Relaxed structures from a DFT study of CoCl adsorbed on Si-terminated CoSi2(111) precovered with 16.1 Si per nm²

They can include metastable forms and reference structures, such as a clean host or a free molecule. Learned potentials proposed many of the starting structures, and made any amorphous part.

A slab (ClCo37Si90, net moment 1.5 μB), relaxed in rev-vdW-DF2 with the first 54 atoms held:
128
Lattice="11.3475 0 0 -5.6737 9.8272 0 0 0 30" pbc="T T F"
Si 0 2.184 6
Si 3.783 2.184 6
Si 7.565 2.184 6
Si -1.891 5.46 6
Si 1.891 5.46 6
Si 5.674 5.46 6
Si -3.782 8.735 6
Si 0 8.735 6
Si 3.783 8.735 6
Co 1.891 1.092 6.772
Co 5.674 1.092 6.772
Co 9.456 1.092 6.772
Co 0 4.368 6.772
Co 3.783 4.368 6.772
Co 7.565 4.368 6.772
Co -1.891 7.643 6.772
Co 1.891 7.643 6.772
Co 5.674 7.643 6.772
Si 0 0 7.544
Si 3.783 0 7.544
Si 7.565 0 7.544
Si -1.891 3.276 7.544
Si 1.891 3.276 7.544
Si 5.674 3.276 7.544
Si -3.783 6.552 7.544
Si 0 6.552 7.544
Si 3.783 6.552 7.544
Si 1.891 1.092 9.088
Si 5.674 1.092 9.088
Si 9.456 1.092 9.088
Si 0 4.368 9.088
Si 3.783 4.368 9.088
Si 7.565 4.368 9.088
Si -1.891 7.643 9.088
Si 1.891 7.643 9.088
Si 5.674 7.643 9.088
Co 0 0 9.861
Co 3.783 0 9.861
Co 7.565 0 9.861
Co -1.891 3.276 9.861
Co 1.891 3.276 9.861
Co 5.674 3.276 9.861
Co -3.783 6.552 9.861
Co 0 6.552 9.861
Co 3.783 6.552 9.861
Si 0 2.184 10.633
Si 3.783 2.184 10.633
Si 7.565 2.184 10.633
Si -1.891 5.46 10.633
Si 1.891 5.46 10.633
Si 5.674 5.46 10.633
Si -3.782 8.735 10.633
Si 0 8.735 10.633
Si 3.783 8.735 10.633
Si -1.86 3.257 12.186
Si 1.918 3.256 12.176
Si 5.707 3.256 12.178
Si -3.744 6.537 12.183
Si 0.024 6.538 12.182
Si 3.813 6.538 12.176
Si -5.642 9.809 12.186
Si -1.86 9.801 12.182
Si 1.923 9.81 12.186
Co 3.808 2.157 12.942
Co 1.906 5.451 12.941
Co 5.71 5.45 12.942
Co 0.028 2.17 12.954
Co 7.589 2.17 12.955
Co -1.865 5.441 12.957
Co -3.758 8.721 12.954
Co 0.029 8.722 12.957
Co 3.808 8.718 12.954
Si 3.801 4.357 13.638
Si 1.91 1.078 13.722
Si 5.694 1.079 13.722
Si 9.477 1.08 13.716
Si 0.018 4.356 13.722
Si 7.586 4.356 13.722
Si -1.871 7.632 13.714
Si 1.911 7.633 13.722
Si 5.695 7.634 13.722
Si 3.806 2.144 15.235
Si 1.892 5.459 15.234
Si 5.72 5.459 15.235
Si 0.016 2.163 15.254
Si 7.599 2.164 15.256
Si -1.866 5.44 15.261
Si -3.761 8.723 15.26
Si 0.03 8.723 15.261
Si 3.808 8.731 15.254
Co 3.801 4.357 15.928
Co -1.867 7.63 16.05
Co 1.911 1.078 16.078
Co 5.699 1.079 16.079
Co 9.48 1.078 16.064
Co 0.022 4.349 16.077
Co 7.589 4.353 16.079
Co 1.918 7.633 16.076
Co 5.696 7.633 16.078
Si 1.919 3.266 16.735
Si 5.683 3.27 16.725
Si 3.805 6.532 16.735
Si -1.871 3.261 16.796
Si -3.758 6.543 16.794
Si 0.019 6.54 16.792
Si -5.655 9.816 16.797
Si -1.872 9.81 16.794
Si 1.914 9.817 16.796
Si 3.806 4.354 18.098
Si 1.927 1.066 18.41
Si 5.696 1.06 18.411
Si 9.485 1.075 18.389
Si 0.025 4.361 18.409
Si 7.603 4.363 18.411
Si -1.864 7.627 18.374
Si 1.909 7.625 18.409
Si 5.714 7.625 18.41
Si 5.649 3.289 19.342
Si -1.86 3.252 19.436
Si 1.97 3.29 19.37
Si -3.738 6.545 19.436
Si 0.012 6.544 19.431
Si 3.809 6.476 19.369
Si -5.651 9.813 19.44
Si -1.863 9.791 19.436
Si 1.927 9.811 19.436
Co 3.818 4.348 20.285
Cl 3.911 4.301 22.381

A slab (ClCo37Si90), relaxed in rev-vdW-DF2 with the first 54 atoms held:
128
Lattice="11.3475 0 0 -5.6737 9.8272 0 0 0 30" pbc="T T F"
Si 0 2.184 6
Si 3.783 2.184 6
Si 7.565 2.184 6
Si -1.891 5.46 6
Si 1.891 5.46 6
Si 5.674 5.46 6
Si -3.782 8.735 6
Si 0 8.735 6
Si 3.783 8.735 6
Co 1.891 1.092 6.772
Co 5.674 1.092 6.772
Co 9.456 1.092 6.772
Co 0 4.368 6.772
Co 3.783 4.368 6.772
Co 7.565 4.368 6.772
Co -1.891 7.643 6.772
Co 1.891 7.643 6.772
Co 5.674 7.643 6.772
Si 0 0 7.544
Si 3.783 0 7.544
Si 7.565 0 7.544
Si -1.891 3.276 7.544
Si 1.891 3.276 7.544
Si 5.674 3.276 7.544
Si -3.783 6.552 7.544
Si 0 6.552 7.544
Si 3.783 6.552 7.544
Si 1.891 1.092 9.088
Si 5.674 1.092 9.088
Si 9.456 1.092 9.088
Si 0 4.368 9.088
Si 3.783 4.368 9.088
Si 7.565 4.368 9.088
Si -1.891 7.643 9.088
Si 1.891 7.643 9.088
Si 5.674 7.643 9.088
Co 0 0 9.861
Co 3.783 0 9.861
Co 7.565 0 9.861
Co -1.891 3.276 9.861
Co 1.891 3.276 9.861
Co 5.674 3.276 9.861
Co -3.783 6.552 9.861
Co 0 6.552 9.861
Co 3.783 6.552 9.861
Si 0 2.184 10.633
Si 3.783 2.184 10.633
Si 7.565 2.184 10.633
Si -1.891 5.46 10.633
Si 1.891 5.46 10.633
Si 5.674 5.46 10.633
Si -3.782 8.735 10.633
Si 0 8.735 10.633
Si 3.783 8.735 10.633
Si 1.922 3.245 12.183
Si -1.86 3.258 12.184
Si 5.705 3.26 12.186
Si -3.753 6.533 12.186
Si 0.026 6.53 12.178
Si 3.821 6.529 12.183
Si -5.632 9.816 12.183
Si -1.875 9.818 12.182
Si 1.923 9.815 12.178
Co 1.92 5.427 12.933
Co 0.008 8.731 12.928
Co 3.825 8.727 12.933
Co 0.024 2.17 12.958
Co 3.809 2.172 12.961
Co 7.592 2.166 12.954
Co -1.862 5.445 12.954
Co 5.697 5.446 12.962
Co -3.759 8.718 12.961
Si 1.907 7.634 13.616
Si 1.911 1.081 13.724
Si 5.693 1.084 13.72
Si 9.479 1.084 13.722
Si 0.018 4.352 13.722
Si 3.804 4.351 13.73
Si 7.589 4.354 13.718
Si -1.875 7.631 13.72
Si 5.699 7.633 13.73
Si 1.907 5.421 15.219
Si -0.02 8.747 15.218
Si 3.824 8.741 15.219
Si 0.019 2.173 15.266
Si 3.81 2.174 15.268
Si 7.593 2.178 15.255
Si -1.872 5.438 15.255
Si 5.718 5.434 15.262
Si -3.761 8.716 15.268
Co 1.878 7.651 15.883
Co 1.912 1.08 16.062
Co 5.7 1.085 16.073
Co 9.474 1.072 16.082
Co 0.026 4.362 16.082
Co 3.807 4.361 16.102
Co 7.593 4.352 16.068
Co -1.872 7.624 16.073
Co 5.692 7.625 16.102
Si 3.759 6.565 16.615
Si -1.862 3.259 16.801
Si 1.91 3.26 16.81
Si 5.701 3.263 16.803
Si -3.757 6.534 16.803
Si 0.026 6.55 16.755
Si -5.651 9.819 16.81
Si -1.87 9.815 16.796
Si 1.906 9.805 16.755
Si 1.952 7.609 18.057
Si 5.743 1.031 18.41
Si 9.506 1.048 18.412
Si 1.943 1.062 18.386
Si 0.063 4.346 18.412
Si 3.837 4.277 18.439
Si 7.622 4.335 18.393
Si -1.804 7.614 18.41
Si 5.78 7.641 18.439
Si 3.843 6.517 19.248
Si -1.832 3.242 19.433
Si 5.761 3.207 19.438
Si -3.68 6.51 19.438
Si 0.141 6.563 19.444
Si 1.952 9.7 19.444
Si -1.838 9.796 19.429
Si 1.934 3.219 19.456
Si -5.603 9.819 19.456
Co 2.051 7.551 20.164
Cl 3.574 6.672 21.542

A slab (ClCo37Si90, net moment 1.5 μB), relaxed in rev-vdW-DF2 with the first 54 atoms held:
128
Lattice="11.3475 0 0 -5.6737 9.8272 0 0 0 30" pbc="T T F"
Si 0 2.184 6
Si 3.783 2.184 6
Si 7.565 2.184 6
Si -1.891 5.46 6
Si 1.891 5.46 6
Si 5.674 5.46 6
Si -3.782 8.735 6
Si 0 8.735 6
Si 3.783 8.735 6
Co 1.891 1.092 6.772
Co 5.674 1.092 6.772
Co 9.456 1.092 6.772
Co 0 4.368 6.772
Co 3.783 4.368 6.772
Co 7.565 4.368 6.772
Co -1.891 7.643 6.772
Co 1.891 7.643 6.772
Co 5.674 7.643 6.772
Si 0 0 7.544
Si 3.783 0 7.544
Si 7.565 0 7.544
Si -1.891 3.276 7.544
Si 1.891 3.276 7.544
Si 5.674 3.276 7.544
Si -3.783 6.552 7.544
Si 0 6.552 7.544
Si 3.783 6.552 7.544
Si 1.891 1.092 9.088
Si 5.674 1.092 9.088
Si 9.456 1.092 9.088
Si 0 4.368 9.088
Si 3.783 4.368 9.088
Si 7.565 4.368 9.088
Si -1.891 7.643 9.088
Si 1.891 7.643 9.088
Si 5.674 7.643 9.088
Co 0 0 9.861
Co 3.783 0 9.861
Co 7.565 0 9.861
Co -1.891 3.276 9.861
Co 1.891 3.276 9.861
Co 5.674 3.276 9.861
Co -3.783 6.552 9.861
Co 0 6.552 9.861
Co 3.783 6.552 9.861
Si 0 2.184 10.633
Si 3.783 2.184 10.633
Si 7.565 2.184 10.633
Si -1.891 5.46 10.633
Si 1.891 5.46 10.633
Si 5.674 5.46 10.633
Si -3.782 8.735 10.633
Si 0 8.735 10.633
Si 3.783 8.735 10.633
Si -1.867 3.262 12.182
Si 1.922 3.262 12.176
Si 5.712 3.261 12.183
Si -3.751 6.525 12.182
Si 0.031 6.534 12.186
Si 3.814 6.534 12.186
Si -5.647 9.807 12.176
Si -1.858 9.808 12.178
Si 1.922 9.809 12.186
Co 0.015 2.175 12.941
Co 3.819 2.175 12.942
Co -3.757 8.708 12.942
Co 7.591 2.166 12.957
Co -1.862 5.446 12.957
Co 1.916 5.442 12.954
Co 5.699 5.445 12.954
Co 0.023 8.722 12.955
Co 3.81 8.722 12.954
Si 1.91 1.081 13.639
Si 5.695 1.081 13.722
Si 9.475 1.08 13.723
Si 0.019 4.358 13.723
Si 3.804 4.358 13.722
Si 7.585 4.356 13.715
Si -1.871 7.631 13.722
Si 1.912 7.632 13.716
Si 5.693 7.629 13.722
Si 0.001 2.183 15.234
Si 3.828 2.183 15.235
Si -3.759 8.696 15.235
Si 7.591 2.164 15.261
Si -1.861 5.447 15.261
Si 5.695 5.447 15.26
Si 1.917 5.456 15.254
Si 0.034 8.716 15.256
Si 3.799 8.715 15.254
Co 1.91 1.081 15.928
Co 7.589 4.354 16.05
Co 5.698 1.077 16.078
Co 9.478 1.074 16.077
Co 0.027 4.358 16.077
Co 3.805 4.358 16.078
Co -1.866 7.63 16.078
Co 1.915 7.63 16.064
Co 5.693 7.629 16.078
Si 1.914 3.256 16.735
Si -5.645 9.818 16.735
Si -1.882 9.822 16.725
Si -1.872 3.265 16.793
Si 5.698 3.267 16.794
Si -3.763 6.535 16.794
Si 0.022 6.541 16.797
Si 3.801 6.541 16.796
Si 1.911 9.813 16.797
Si 1.915 1.078 18.098
Si 5.71 1.089 18.411
Si 9.48 1.087 18.41
Si 0.016 4.35 18.41
Si 3.822 4.351 18.409
Si 7.591 4.352 18.374
Si -1.87 7.614 18.411
Si 1.919 7.628 18.39
Si 5.708 7.618 18.409
Si 3.757 0.015 19.344
Si 0.078 0.015 19.369
Si 1.917 3.201 19.369
Si -1.881 3.27 19.432
Si 5.717 3.27 19.435
Si -3.756 6.517 19.435
Si 0.034 6.538 19.436
Si 3.804 6.539 19.44
Si 1.92 9.805 19.436
Co 1.924 1.073 20.286
Cl 2.007 1.025 22.382

A slab (ClCo37Si90), relaxed in rev-vdW-DF2 with the first 54 atoms held:
128
Lattice="11.3475 0 0 -5.6737 9.8272 0 0 0 30" pbc="T T F"
Si 0 2.184 6
Si 3.783 2.184 6
Si 7.565 2.184 6
Si -1.891 5.46 6
Si 1.891 5.46 6
Si 5.674 5.46 6
Si -3.782 8.735 6
Si 0 8.735 6
Si 3.783 8.735 6
Co 1.891 1.092 6.772
Co 5.674 1.092 6.772
Co 9.456 1.092 6.772
Co 0 4.368 6.772
Co 3.783 4.368 6.772
Co 7.565 4.368 6.772
Co -1.891 7.643 6.772
Co 1.891 7.643 6.772
Co 5.674 7.643 6.772
Si 0 0 7.544
Si 3.783 0 7.544
Si 7.565 0 7.544
Si -1.891 3.276 7.544
Si 1.891 3.276 7.544
Si 5.674 3.276 7.544
Si -3.783 6.552 7.544
Si 0 6.552 7.544
Si 3.783 6.552 7.544
Si 1.891 1.092 9.088
Si 5.674 1.092 9.088
Si 9.456 1.092 9.088
Si 0 4.368 9.088
Si 3.783 4.368 9.088
Si 7.565 4.368 9.088
Si -1.891 7.643 9.088
Si 1.891 7.643 9.088
Si 5.674 7.643 9.088
Co 0 0 9.861
Co 3.783 0 9.861
Co 7.565 0 9.861
Co -1.891 3.276 9.861
Co 1.891 3.276 9.861
Co 5.674 3.276 9.861
Co -3.783 6.552 9.861
Co 0 6.552 9.861
Co 3.783 6.552 9.861
Si 0 2.184 10.633
Si 3.783 2.184 10.633
Si 7.565 2.184 10.633
Si -1.891 5.46 10.633
Si 1.891 5.46 10.633
Si 5.674 5.46 10.633
Si -3.782 8.735 10.633
Si 0 8.735 10.633
Si 3.783 8.735 10.633
Si -1.862 3.253 12.184
Si 1.92 3.258 12.184
Si 5.702 3.259 12.182
Si -3.756 6.538 12.179
Si 0.033 6.537 12.181
Si 3.813 6.543 12.184
Si -5.644 9.808 12.184
Si -1.862 9.811 12.181
Si 1.921 9.81 12.186
Co -1.866 5.445 12.924
Co 1.921 5.453 12.946
Co 5.696 5.453 12.943
Co 0.019 2.164 12.954
Co 3.808 2.166 12.953
Co 7.595 2.166 12.954
Co -3.759 8.717 12.95
Co 0.026 8.717 12.952
Co 3.807 8.729 12.968
Si 1.913 1.077 13.708
Si 5.693 1.076 13.709
Si 9.475 1.079 13.742
Si 0.024 4.36 13.69
Si 3.804 4.355 13.706
Si 7.579 4.361 13.694
Si -1.872 7.633 13.705
Si 1.913 7.637 13.723
Si 5.691 7.636 13.719
Si 0.034 2.166 15.249
Si 7.575 2.165 15.248
Si -1.871 5.466 15.2
Si 1.925 5.456 15.244
Si 5.683 5.454 15.241
Si -3.758 8.724 15.249
Si 3.805 2.17 15.252
Si 0.019 8.723 15.252
Si 3.803 8.733 15.273
Co 0.021 4.384 16.026
Co 3.802 4.353 16.048
Co 7.583 4.383 16.032
Co 1.913 1.083 16.051
Co 5.694 1.083 16.053
Co 9.477 1.091 16.131
Co -1.872 7.614 16.058
Co 1.914 7.641 16.078
Co 5.692 7.64 16.07
Si -1.873 3.292 16.584
Si 1.902 3.269 16.761
Si 5.695 3.268 16.763
Si 3.802 6.532 16.781
Si -3.778 6.553 16.75
Si 0.03 6.553 16.753
Si -5.642 9.818 16.797
Si -1.873 9.808 16.765
Si 1.897 9.82 16.799
Si -0.03 4.363 18.323
Si 7.63 4.355 18.328
Si 1.911 1.028 18.378
Si 5.701 1.024 18.38
Si 3.804 4.322 18.378
Si -1.861 7.496 18.364
Si 1.927 7.58 18.389
Si 5.696 7.581 18.38
Si 9.482 0.904 18.455
Si 9.475 3.136 19.217
Si 1.869 3.241 19.359
Si 5.732 3.235 19.37
Si 3.814 6.483 19.433
Si -1.87 9.692 19.371
Si 0.075 6.509 19.485
Si 7.536 6.51 19.506
Si -5.602 9.722 19.466
Si 1.871 9.723 19.469
Co -1.876 5.414 19.694
Cl -1.864 3.676 21.344
